Relaxed structures from a DFT study of benzaldehyde adsorbed on TiN(111), with a full layer of O in the places of the next N

They can include metastable forms and reference structures, such as a clean host or a free molecule. Learned potentials proposed many of the starting structures, and made any amorphous part.

A slab (C7H6N36O25Ti48), relaxed in r2SCAN+rVV10 with the first 48 atoms held:
122
Lattice="10.3475 0 0 -5.1737 8.9612 0 0 0 30" pbc="T T F"
O 1.725 0 5
O 6.898 0 5
O -0.862 1.494 5
O 4.311 1.494 5
O 1.725 2.987 5
O 6.898 2.987 5
O -0.862 4.481 5
O 4.311 4.481 5
O -3.449 5.974 5
O 1.725 5.974 5
O -0.862 7.468 5
O 4.311 7.468 5
Ti 3.449 0 5.95
Ti 8.623 0 5.95
Ti 0.862 1.494 5.95
Ti 6.036 1.494 5.95
Ti -1.725 2.987 5.95
Ti 3.449 2.987 5.95
Ti 0.862 4.481 5.95
Ti 6.036 4.481 5.95
Ti -1.725 5.974 5.95
Ti 3.449 5.974 5.95
Ti -4.311 7.468 5.95
Ti 0.862 7.468 5.95
N 0 0 7.17
N 5.174 0 7.17
N 2.587 1.494 7.17
N 7.761 1.494 7.17
N 0 2.987 7.17
N 5.174 2.987 7.17
N -2.587 4.481 7.17
N 2.587 4.481 7.17
N 0 5.974 7.17
N 5.174 5.974 7.17
N -2.587 7.468 7.17
N 2.587 7.468 7.17
Ti 1.725 0 8.389
Ti 6.898 0 8.389
Ti -0.862 1.494 8.389
Ti 4.311 1.494 8.389
Ti 1.725 2.987 8.389
Ti 6.898 2.987 8.389
Ti -0.862 4.481 8.389
Ti 4.311 4.481 8.389
Ti -3.449 5.974 8.389
Ti 1.725 5.974 8.389
Ti -0.862 7.468 8.389
Ti 4.311 7.468 8.389
N 8.629 0.001 9.612
N 0.862 1.488 9.614
N 6.036 1.495 9.618
N -1.718 2.977 9.596
N 3.458 3.001 9.595
N 0.863 4.484 9.618
N 6.036 4.487 9.615
N -1.728 5.98 9.615
N 3.456 5.976 9.613
N -4.309 7.468 9.605
N 0.846 7.468 9.596
N -1.73 8.956 9.616
Ti 2.612 1.532 10.78
Ti 7.783 1.495 10.83
Ti -0.008 2.97 10.82
Ti 5.164 3.014 10.828
Ti -2.563 4.447 10.785
Ti 2.613 4.484 10.827
Ti -0.013 5.996 10.838
Ti 2.544 7.468 10.777
Ti -0.014 8.942 10.828
Ti 5.203 6.022 10.879
Ti -2.637 7.471 10.88
Ti -5.144 8.919 10.868
N 1.755 0.048 12.015
N -3.42 5.932 12.021
N 4.257 7.469 12.007
N -0.862 1.501 12.051
N 4.309 1.504 12.058
N 1.737 2.994 12.054
N 6.908 2.986 12.058
N -0.863 4.474 12.064
N 4.312 4.478 12.06
N 1.717 5.981 12.058
N -0.859 7.469 12.064
N 1.714 8.955 12.056
Ti 0.886 1.463 13.202
Ti 6.058 4.524 13.212
Ti -1.767 5.994 13.226
Ti 3.475 6.012 13.205
Ti 3.479 8.933 13.201
Ti -1.764 8.957 13.221
Ti 6.049 1.502 13.328
Ti 0.861 4.498 13.331
Ti -1.719 3.012 13.365
Ti 3.45 2.987 13.379
Ti 0.879 7.485 13.367
O 5.185 0.005 14.229
O 2.586 1.5 14.242
O 7.76 1.494 14.207
O 0 2.994 14.225
O 5.168 2.972 14.232
O 2.581 4.47 14.228
O 0.015 5.974 14.231
O 2.595 7.466 14.242
O 0 0.009 14.321
O 7.759 4.474 14.251
O 5.163 5.966 14.36
O -2.566 7.472 14.403
Ti 6.027 7.475 14.911
O 5.662 7.574 16.779
H 0.166 1.196 16.98
C 4.385 7.622 17.034
C 9.438 1.131 17.084
C 8.663 2.27 17.126
H -1.217 3.244 17.051
H 3.866 6.664 17.134
C 7.272 2.172 17.22
H 6.67 3.072 17.213
C 3.649 8.82 17.151
H 5.572 0.856 17.33
C 6.652 0.924 17.287
H 1.771 7.76 17.277
C 2.241 8.737 17.261

A slab (C7H6N36O25Ti48), relaxed in r2SCAN+rVV10 with the first 48 atoms held:
122
Lattice="10.3475 0 0 -5.1737 8.9612 0 0 0 30" pbc="T T F"
O 1.725 0 5
O 6.898 0 5
O -0.862 1.494 5
O 4.311 1.494 5
O 1.725 2.987 5
O 6.898 2.987 5
O -0.862 4.481 5
O 4.311 4.481 5
O -3.449 5.974 5
O 1.725 5.974 5
O -0.862 7.468 5
O 4.311 7.468 5
Ti 3.449 0 5.95
Ti 8.623 0 5.95
Ti 0.862 1.494 5.95
Ti 6.036 1.494 5.95
Ti -1.725 2.987 5.95
Ti 3.449 2.987 5.95
Ti 0.862 4.481 5.95
Ti 6.036 4.481 5.95
Ti -1.725 5.974 5.95
Ti 3.449 5.974 5.95
Ti -4.311 7.468 5.95
Ti 0.862 7.468 5.95
N 0 0 7.17
N 5.174 0 7.17
N 2.587 1.494 7.17
N 7.761 1.494 7.17
N 0 2.987 7.17
N 5.174 2.987 7.17
N -2.587 4.481 7.17
N 2.587 4.481 7.17
N 0 5.974 7.17
N 5.174 5.974 7.17
N -2.587 7.468 7.17
N 2.587 7.468 7.17
Ti 1.725 0 8.389
Ti 6.898 0 8.389
Ti -0.862 1.494 8.389
Ti 4.311 1.494 8.389
Ti 1.725 2.987 8.389
Ti 6.898 2.987 8.389
Ti -0.862 4.481 8.389
Ti 4.311 4.481 8.389
Ti -3.449 5.974 8.389
Ti 1.725 5.974 8.389
Ti -0.862 7.468 8.389
Ti 4.311 7.468 8.389
N 3.457 0.002 9.613
N 0.864 1.496 9.615
N 6.034 1.488 9.614
N -1.715 3.003 9.597
N 3.458 2.976 9.599
N 0.862 4.49 9.611
N 6.038 4.485 9.615
N -1.716 5.98 9.613
N 3.445 5.982 9.611
N 0.864 7.469 9.605
N 6.021 7.47 9.599
N 3.442 8.957 9.613
Ti 2.604 1.493 10.825
Ti 7.783 1.535 10.766
Ti -0.002 3.016 10.824
Ti 5.174 2.974 10.819
Ti 2.609 4.45 10.773
Ti -2.562 4.493 10.819
Ti 5.157 5.992 10.829
Ti -2.626 7.475 10.77
Ti 5.153 8.952 10.819
Ti 0.029 6.019 10.877
Ti 2.541 7.472 10.875
Ti 0.029 8.923 10.869
N 6.935 0.059 12.004
N -0.861 1.504 12.05
N 6.907 2.992 12.05
N 1.757 5.927 12.012
N -0.925 7.471 12.005
N 1.72 -0.001 12.056
N 4.314 1.494 12.059
N 1.735 2.987 12.057
N -0.861 4.483 12.056
N 4.312 4.476 12.059
N 6.892 5.979 12.054
N 4.315 7.473 12.06
Ti 6.049 1.426 13.24
Ti 0.878 4.54 13.224
Ti -1.668 6.017 13.223
Ti 3.394 6.01 13.232
Ti 3.392 8.942 13.231
Ti 3.451 3.025 13.339
Ti 8.622 2.978 13.34
Ti -4.287 7.487 13.342
Ti -1.641 8.927 13.256
Ti 0.884 1.501 13.36
Ti 6.04 4.495 13.367
O 0.015 0.015 14.212
O 2.581 1.504 14.212
O 7.758 1.497 14.233
O -0.003 2.967 14.214
O 5.179 3.002 14.215
O 2.585 4.488 14.239
O 7.747 4.468 14.214
O 5.19 5.97 14.215
O -2.577 7.472 14.21
O 5.189 0.007 14.302
O -0.03 5.937 14.345
O 2.621 7.49 14.351
Ti 0.882 7.407 15.071
O 1.158 7.076 16.887
C 0.288 8.093 17.038
H 1.115 0.612 17.109
H 3.554 0.989 17.092
H 5.387 7.265 17.137
C -3.889 7.429 17.148
C -1.124 7.849 17.13
C -3.381 8.728 17.133
C -2.017 8.942 17.127
H 6.935 5.333 17.173
H -0.967 5.698 17.163
C -3.017 6.342 17.163
C -1.648 6.54 17.153
H 5.865 0.11 17.302

A slab (C7H6N36O25Ti48), relaxed in r2SCAN+rVV10 with the first 48 atoms held:
122
Lattice="10.3475 0 0 -5.1737 8.9612 0 0 0 30" pbc="T T F"
O 1.725 0 5
O 6.898 0 5
O -0.862 1.494 5
O 4.311 1.494 5
O 1.725 2.987 5
O 6.898 2.987 5
O -0.862 4.481 5
O 4.311 4.481 5
O -3.449 5.974 5
O 1.725 5.974 5
O -0.862 7.468 5
O 4.311 7.468 5
Ti 3.449 0 5.95
Ti 8.623 0 5.95
Ti 0.862 1.494 5.95
Ti 6.036 1.494 5.95
Ti -1.725 2.987 5.95
Ti 3.449 2.987 5.95
Ti 0.862 4.481 5.95
Ti 6.036 4.481 5.95
Ti -1.725 5.974 5.95
Ti 3.449 5.974 5.95
Ti -4.311 7.468 5.95
Ti 0.862 7.468 5.95
N 0 0 7.17
N 5.174 0 7.17
N 2.587 1.494 7.17
N 7.761 1.494 7.17
N 0 2.987 7.17
N 5.174 2.987 7.17
N -2.587 4.481 7.17
N 2.587 4.481 7.17
N 0 5.974 7.17
N 5.174 5.974 7.17
N -2.587 7.468 7.17
N 2.587 7.468 7.17
Ti 1.725 0 8.389
Ti 6.898 0 8.389
Ti -0.862 1.494 8.389
Ti 4.311 1.494 8.389
Ti 1.725 2.987 8.389
Ti 6.898 2.987 8.389
Ti -0.862 4.481 8.389
Ti 4.311 4.481 8.389
Ti -3.449 5.974 8.389
Ti 1.725 5.974 8.389
Ti -0.862 7.468 8.389
Ti 4.311 7.468 8.389
N 8.629 0.001 9.613
N 0.862 1.488 9.615
N 6.037 1.495 9.618
N -1.717 2.977 9.595
N 3.458 3.001 9.595
N 0.863 4.484 9.617
N 6.036 4.487 9.615
N -1.728 5.981 9.614
N 3.456 5.977 9.613
N -4.31 7.469 9.605
N 0.847 7.469 9.595
N -1.73 8.957 9.616
Ti 2.61 1.533 10.78
Ti 7.784 1.497 10.831
Ti -0.01 2.968 10.823
Ti 5.165 3.013 10.828
Ti -2.563 4.447 10.783
Ti 2.613 4.484 10.827
Ti -0.012 5.997 10.835
Ti 2.545 7.469 10.779
Ti -0.012 8.945 10.827
Ti 5.202 6.022 10.879
Ti -2.636 7.471 10.879
Ti -5.144 8.92 10.872
N 1.753 0.047 12.018
N -3.42 5.931 12.018
N 4.259 7.47 12.01
N -0.863 1.501 12.055
N 4.31 1.505 12.058
N 1.737 2.992 12.053
N 6.908 2.985 12.06
N -0.863 4.473 12.061
N 4.312 4.48 12.06
N 1.718 5.982 12.057
N -0.859 7.47 12.062
N 1.716 8.96 12.058
Ti 3.41 0 13.216
Ti 0.888 1.468 13.205
Ti 6.058 4.525 13.212
Ti -1.765 5.988 13.22
Ti 3.477 6.014 13.208
Ti 3.476 8.935 13.201
Ti 6.051 1.502 13.336
Ti 0.864 4.495 13.322
Ti -1.718 3.012 13.367
Ti 3.452 2.987 13.374
Ti 0.875 7.482 13.363
O 5.183 0.006 14.228
O 2.588 1.5 14.242
O 7.76 1.501 14.228
O 0 2.995 14.228
O 5.168 2.975 14.23
O -2.587 4.48 14.247
O 2.581 4.469 14.227
O 0.011 5.972 14.227
O 2.588 7.473 14.226
O 0.001 0.007 14.343
O 5.169 5.966 14.363
O -2.566 7.467 14.395
Ti -4.312 7.474 14.915
O 5.814 7.608 16.81
H 1.647 4.933 16.889
H 3.993 5.707 16.946
C 1.868 5.982 17.037
C 3.177 6.409 17.067
H -0.202 6.563 17.078
C 0.823 6.904 17.146
C 3.461 7.786 17.228
C 4.771 8.302 17.159
C 1.09 8.264 17.311
H 5.448 0.012 17.367
H 10.108 0.401 17.363
C 2.394 8.705 17.368
H 7.79 0.801 17.465

A slab (C7H6N36O25Ti48), relaxed in r2SCAN+rVV10 with the first 48 atoms held:
122
Lattice="10.3475 0 0 -5.1737 8.9612 0 0 0 30" pbc="T T F"
O 1.725 0 5
O 6.898 0 5
O -0.862 1.494 5
O 4.311 1.494 5
O 1.725 2.987 5
O 6.898 2.987 5
O -0.862 4.481 5
O 4.311 4.481 5
O -3.449 5.974 5
O 1.725 5.974 5
O -0.862 7.468 5
O 4.311 7.468 5
Ti 3.449 0 5.95
Ti 8.623 0 5.95
Ti 0.862 1.494 5.95
Ti 6.036 1.494 5.95
Ti -1.725 2.987 5.95
Ti 3.449 2.987 5.95
Ti 0.862 4.481 5.95
Ti 6.036 4.481 5.95
Ti -1.725 5.974 5.95
Ti 3.449 5.974 5.95
Ti -4.311 7.468 5.95
Ti 0.862 7.468 5.95
N 0 0 7.17
N 5.174 0 7.17
N 2.587 1.494 7.17
N 7.761 1.494 7.17
N 0 2.987 7.17
N 5.174 2.987 7.17
N -2.587 4.481 7.17
N 2.587 4.481 7.17
N 0 5.974 7.17
N 5.174 5.974 7.17
N -2.587 7.468 7.17
N 2.587 7.468 7.17
Ti 1.725 0 8.389
Ti 6.898 0 8.389
Ti -0.862 1.494 8.389
Ti 4.311 1.494 8.389
Ti 1.725 2.987 8.389
Ti 6.898 2.987 8.389
Ti -0.862 4.481 8.389
Ti 4.311 4.481 8.389
Ti -3.449 5.974 8.389
Ti 1.725 5.974 8.389
Ti -0.862 7.468 8.389
Ti 4.311 7.468 8.389
N 8.63 0.002 9.614
N 0.861 1.488 9.616
N 6.038 1.495 9.618
N -1.716 2.976 9.596
N 3.457 3 9.595
N 0.862 4.482 9.617
N 6.036 4.487 9.614
N -1.727 5.981 9.613
N 3.456 5.977 9.613
N -4.31 7.471 9.605
N 0.847 7.469 9.595
N -1.73 8.958 9.616
Ti 2.608 1.534 10.782
Ti 7.784 1.497 10.835
Ti -0.009 2.966 10.828
Ti 5.164 3.012 10.825
Ti -2.563 4.447 10.78
Ti 2.613 4.484 10.825
Ti -0.011 5.996 10.834
Ti 2.546 7.471 10.779
Ti -0.014 8.945 10.825
Ti 5.202 6.024 10.874
Ti -2.636 7.472 10.878
Ti -5.145 8.921 10.878
N 1.751 0.048 12.023
N -3.417 5.93 12.012
N 4.258 7.474 12.011
N 6.891 0 12.059
N -0.862 1.5 12.062
N 4.31 1.506 12.058
N 1.736 2.99 12.057
N 6.909 2.984 12.058
N -0.863 4.473 12.062
N 4.311 4.48 12.053
N 1.717 5.982 12.054
N -0.859 7.471 12.059
Ti 3.41 0.001 13.216
Ti 0.882 1.462 13.22
Ti 6.062 4.519 13.197
Ti -1.764 5.989 13.218
Ti 3.468 6.016 13.196
Ti 3.483 8.937 13.217
Ti 6.051 1.502 13.338
Ti 0.863 4.498 13.326
Ti -1.716 3.013 13.367
Ti 3.45 2.987 13.379
Ti 0.874 7.486 13.351
O 5.184 0.006 14.227
O 2.591 1.501 14.247
O 7.754 1.505 14.228
O 0.001 3.001 14.232
O 5.168 2.979 14.23
O 2.587 4.472 14.218
O 7.756 4.483 14.248
O 0.012 5.975 14.228
O 2.585 7.472 14.232
O 5.178 5.981 14.321
O -0.009 0.017 14.392
O -2.567 7.47 14.379
Ti 6.036 7.461 14.91
H 1.031 6.546 16.747
O 5.923 7.078 16.78
H 3.337 7.418 16.814
C 1.852 5.888 16.999
C 3.141 6.375 17.03
H 0.598 4.15 17.169
C 1.608 4.535 17.243
C 4.215 5.509 17.332
C 5.557 5.945 17.279
C 2.659 3.67 17.552
C 3.951 4.149 17.615
H 6.351 5.285 17.637
H 2.463 2.619 17.721
H 4.779 3.482 17.828

A slab (C7H6N36O25Ti48), relaxed in r2SCAN+rVV10 with the first 48 atoms held:
122
Lattice="10.3475 0 0 -5.1737 8.9612 0 0 0 30" pbc="T T F"
O 1.725 0 5
O 6.898 0 5
O -0.862 1.494 5
O 4.311 1.494 5
O 1.725 2.987 5
O 6.898 2.987 5
O -0.862 4.481 5
O 4.311 4.481 5
O -3.449 5.974 5
O 1.725 5.974 5
O -0.862 7.468 5
O 4.311 7.468 5
Ti 3.449 0 5.95
Ti 8.623 0 5.95
Ti 0.862 1.494 5.95
Ti 6.036 1.494 5.95
Ti -1.725 2.987 5.95
Ti 3.449 2.987 5.95
Ti 0.862 4.481 5.95
Ti 6.036 4.481 5.95
Ti -1.725 5.974 5.95
Ti 3.449 5.974 5.95
Ti -4.311 7.468 5.95
Ti 0.862 7.468 5.95
N 0 0 7.17
N 5.174 0 7.17
N 2.587 1.494 7.17
N 7.761 1.494 7.17
N 0 2.987 7.17
N 5.174 2.987 7.17
N -2.587 4.481 7.17
N 2.587 4.481 7.17
N 0 5.974 7.17
N 5.174 5.974 7.17
N -2.587 7.468 7.17
N 2.587 7.468 7.17
Ti 1.725 0 8.389
Ti 6.898 0 8.389
Ti -0.862 1.494 8.389
Ti 4.311 1.494 8.389
Ti 1.725 2.987 8.389
Ti 6.898 2.987 8.389
Ti -0.862 4.481 8.389
Ti 4.311 4.481 8.389
Ti -3.449 5.974 8.389
Ti 1.725 5.974 8.389
Ti -0.862 7.468 8.389
Ti 4.311 7.468 8.389
N 3.449 0.001 9.61
N 8.624 0.001 9.61
N 0.863 1.496 9.607
N 6.037 1.494 9.608
N -1.723 2.989 9.608
N 3.451 2.988 9.61
N 0.864 4.482 9.61
N 6.037 4.482 9.61
N -1.725 5.976 9.608
N 3.451 5.975 9.609
N -4.311 7.469 9.61
N 0.864 7.469 9.61
Ti 0.005 0.005 10.818
Ti 5.176 0.004 10.818
Ti 2.586 1.496 10.82
Ti 7.762 1.498 10.819
Ti 0.002 2.987 10.821
Ti 5.177 2.987 10.818
Ti -2.584 4.484 10.822
Ti 2.59 4.484 10.82
Ti -0.002 5.975 10.815
Ti 5.174 5.977 10.823
Ti -2.586 7.467 10.821
Ti 2.591 7.468 10.817
N 1.727 0.002 12.059
N 6.9 0.004 12.054
N -0.859 1.496 12.057
N 4.314 1.496 12.058
N 1.727 2.987 12.057
N 6.899 2.988 12.059
N -0.861 4.483 12.056
N 4.31 4.486 12.063
N -3.448 5.976 12.059
N 1.731 5.977 12.058
N -0.86 7.469 12.056
N 4.312 7.466 12.062
Ti 3.453 0.012 13.302
Ti 8.635 0.015 13.292
Ti 0.868 1.506 13.304
Ti 6.046 1.508 13.31
Ti -1.716 3 13.296
Ti 3.458 2.996 13.299
Ti 0.865 4.487 13.287
Ti 6.05 4.49 13.296
Ti -1.719 5.985 13.299
Ti 3.46 5.983 13.345
Ti -4.302 7.482 13.298
Ti 0.864 7.478 13.296
O 0.001 0.003 14.231
O 5.178 0 14.207
O 2.588 1.494 14.233
O 7.764 1.495 14.229
O 0.003 2.989 14.233
O 5.175 2.985 14.231
O -2.583 4.482 14.234
O 2.584 4.479 14.224
O 0.004 5.974 14.228
O 5.175 5.975 14.23
O -2.584 7.468 14.232
O 2.585 7.472 14.216
O 2.799 6.094 16.891
H 0.923 5.347 16.957
C 1.598 6.232 16.965
H 2.699 8.685 17.028
C 6.113 0.97 17.145
H -1.043 6.61 17.077
C -0.495 7.547 17.105
C 0.9 7.525 17.056
C 1.617 8.726 17.076
C 4.719 0.986 17.192
H 4.194 1.934 17.234
H 6.663 1.904 17.153
H -2.256 8.774 17.196
C -1.173 8.756 17.171

A slab (C7H6N36O25Ti48), relaxed in rev-vdW-DF2 with the first 48 atoms held:
122
Lattice="10.362 0 0 -5.181 8.9737 0 0 0 30.042" pbc="T T F"
O 1.727 0 5.007
O 6.908 0 5.007
O -0.863 1.496 5.007
O 4.317 1.496 5.007
O 1.727 2.991 5.007
O 6.908 2.991 5.007
O -0.863 4.487 5.007
O 4.317 4.487 5.007
O -3.454 5.982 5.007
O 1.727 5.982 5.007
O -0.863 7.479 5.007
O 4.317 7.479 5.007
Ti 3.454 0 5.958
Ti 8.635 0 5.958
Ti 0.863 1.496 5.958
Ti 6.045 1.496 5.958
Ti -1.727 2.991 5.958
Ti 3.454 2.991 5.958
Ti 0.863 4.487 5.958
Ti 6.045 4.487 5.958
Ti -1.727 5.982 5.958
Ti 3.454 5.982 5.958
Ti -4.317 7.479 5.958
Ti 0.863 7.479 5.958
N 0 0 7.18
N 5.181 0 7.18
N 2.591 1.496 7.18
N 7.772 1.496 7.18
N 0 2.991 7.18
N 5.181 2.991 7.18
N -2.591 4.487 7.18
N 2.591 4.487 7.18
N 0 5.982 7.18
N 5.181 5.982 7.18
N -2.591 7.479 7.18
N 2.591 7.479 7.18
Ti 1.727 0 8.401
Ti 6.908 0 8.401
Ti -0.863 1.496 8.401
Ti 4.317 1.496 8.401
Ti 1.727 2.991 8.401
Ti 6.908 2.991 8.401
Ti -0.863 4.487 8.401
Ti 4.317 4.487 8.401
Ti -3.454 5.982 8.401
Ti 1.727 5.982 8.401
Ti -0.863 7.479 8.401
Ti 4.317 7.479 8.401
N 8.642 0.001 9.625
N 0.863 1.49 9.627
N 6.044 1.497 9.63
N -1.72 2.981 9.609
N 3.463 3.006 9.609
N 0.865 4.491 9.63
N 6.044 4.494 9.628
N -1.73 5.989 9.628
N 3.462 5.985 9.626
N -4.315 7.479 9.619
N 0.848 7.479 9.609
N -1.731 8.969 9.629
Ti 2.615 1.533 10.795
Ti 7.792 1.498 10.844
Ti -0.006 2.977 10.835
Ti 5.174 3.015 10.844
Ti -2.568 4.456 10.8
Ti 2.615 4.492 10.843
Ti 2.551 7.479 10.793
Ti -0.011 8.959 10.844
Ti -0.011 6.003 10.852
Ti 5.208 6.026 10.891
Ti -2.635 7.482 10.892
Ti -5.153 8.936 10.88
N 1.756 0.044 12.033
N -3.427 5.945 12.039
N 4.268 7.48 12.025
N -0.863 1.503 12.064
N 4.316 1.505 12.074
N 1.739 2.998 12.068
N 6.916 2.991 12.073
N -0.863 4.484 12.077
N 4.319 4.486 12.075
N 1.721 5.991 12.073
N -0.86 7.48 12.08
N 1.718 8.97 12.072
Ti 3.416 0.003 13.24
Ti 0.89 1.47 13.217
Ti 6.07 4.529 13.231
Ti -1.767 5.997 13.245
Ti 3.477 6.024 13.225
Ti 3.478 8.945 13.217
Ti 6.059 1.505 13.351
Ti -1.721 3.012 13.367
Ti 3.458 2.995 13.387
Ti 0.863 4.502 13.351
Ti 0.877 7.494 13.378
O 7.774 1.498 14.241
O 0.003 2.998 14.247
O 0 0.005 14.344
O 5.193 0.006 14.259
O 2.587 1.502 14.268
O 5.177 2.98 14.26
O 2.585 4.479 14.256
O 7.771 4.484 14.275
O 0.013 5.982 14.259
O 2.6 7.481 14.272
O 5.172 5.977 14.387
O -2.569 7.482 14.432
Ti 6.036 7.487 14.947
O 5.645 7.633 16.823
H 0.432 1.281 16.983
H -0.732 3.472 17.027
C -0.648 1.33 17.124
C 4.394 7.824 17.145
C -1.301 2.549 17.154
C 8.971 0.127 17.255
C 7.668 2.602 17.298
H 7.159 3.567 17.279
H 3.78 6.924 17.307
C 7.562 0.197 17.421
C 6.922 1.424 17.431
H 5.835 1.472 17.514
H 1.807 8.244 17.49

A slab (C7H6N36O25Ti48), relaxed in vdW-DF2 with the first 48 atoms held:
122
Lattice="10.6041 0 0 -5.3021 9.1834 0 0 0 30.744" pbc="T T F"
O 1.768 0 5.124
O 7.069 0 5.124
O -0.883 1.531 5.124
O 4.418 1.531 5.124
O 1.768 3.061 5.124
O 7.069 3.061 5.124
O -0.883 4.592 5.124
O 4.418 4.592 5.124
O -3.535 6.122 5.124
O 1.768 6.122 5.124
O -0.883 7.653 5.124
O 4.418 7.653 5.124
Ti 3.534 0 6.098
Ti 8.837 0 6.098
Ti 0.883 1.531 6.098
Ti 6.186 1.531 6.098
Ti -1.768 3.061 6.098
Ti 3.534 3.061 6.098
Ti 0.883 4.592 6.098
Ti 6.186 4.592 6.098
Ti -1.768 6.122 6.098
Ti 3.534 6.122 6.098
Ti -4.418 7.653 6.098
Ti 0.883 7.653 6.098
N 0 0 7.348
N 5.302 0 7.348
N 2.651 1.531 7.348
N 7.953 1.531 7.348
N 0 3.061 7.348
N 5.302 3.061 7.348
N -2.651 4.592 7.348
N 2.651 4.592 7.348
N 0 6.122 7.348
N 5.302 6.122 7.348
N -2.651 7.653 7.348
N 2.651 7.653 7.348
Ti 1.768 0 8.597
Ti 7.069 0 8.597
Ti -0.883 1.531 8.597
Ti 4.418 1.531 8.597
Ti 1.768 3.061 8.597
Ti 7.069 3.061 8.597
Ti -0.883 4.592 8.597
Ti 4.418 4.592 8.597
Ti -3.535 6.122 8.597
Ti 1.768 6.122 8.597
Ti -0.883 7.653 8.597
Ti 4.418 7.653 8.597
N 8.84 0 9.848
N -1.76 3.051 9.827
N 3.543 3.074 9.827
N -4.416 7.652 9.836
N 0.867 7.653 9.828
N 0.884 1.527 9.85
N 6.185 1.531 9.858
N 0.884 4.594 9.858
N 6.187 4.596 9.852
N -1.769 6.126 9.852
N 3.539 6.124 9.85
N -1.771 9.18 9.853
Ti 2.594 7.65 11.049
Ti 7.983 1.539 11.095
Ti 2.685 1.582 11.054
Ti -0.018 3.037 11.089
Ti 5.282 3.089 11.096
Ti -2.622 4.544 11.057
Ti 2.684 4.585 11.096
Ti -0.01 6.153 11.107
Ti -5.265 9.126 11.144
Ti -0.013 9.154 11.097
Ti 5.339 6.185 11.152
Ti -2.718 7.655 11.157
N 1.803 0.056 12.298
N -0.883 1.535 12.343
N 1.782 3.065 12.349
N -3.501 6.071 12.305
N 4.353 7.654 12.289
N 4.412 1.543 12.353
N 7.081 3.062 12.35
N -0.889 4.582 12.358
N 4.419 4.591 12.354
N 1.76 6.133 12.352
N -0.882 7.654 12.361
N 1.756 9.172 12.351
Ti 0.902 1.487 13.514
Ti 6.203 4.648 13.526
Ti -1.819 6.151 13.544
Ti 3.569 6.163 13.518
Ti -1.816 9.171 13.538
Ti 3.573 9.155 13.512
Ti 6.2 1.542 13.622
Ti 0.881 4.605 13.625
Ti -1.764 3.09 13.762
Ti 3.532 3.056 13.79
Ti 0.902 7.67 13.781
O 7.957 1.544 14.546
O 2.651 1.542 14.587
O 5.287 3.048 14.572
O -0.012 3.067 14.564
O 2.65 4.574 14.568
O 7.954 4.582 14.593
O 0.021 6.132 14.569
O 2.652 7.654 14.587
O 0.018 9.181 14.571
O 5.307 6.141 14.697
O -2.658 7.656 14.748
O -5.291 9.167 14.662
Ti 6.173 7.661 15.316
O 5.765 7.771 17.223
H 0.135 1.22 17.419
H -1.261 3.261 17.452
C 9.669 1.147 17.558
C 8.883 2.289 17.58
C 4.502 7.837 17.583
C 7.488 2.189 17.721
H 6.879 3.084 17.694
C 3.763 9.046 17.695
H 3.998 6.887 17.764
H 5.8 0.86 17.949
C 6.877 0.932 17.865
H 1.882 7.99 17.947
C 2.349 8.964 17.866
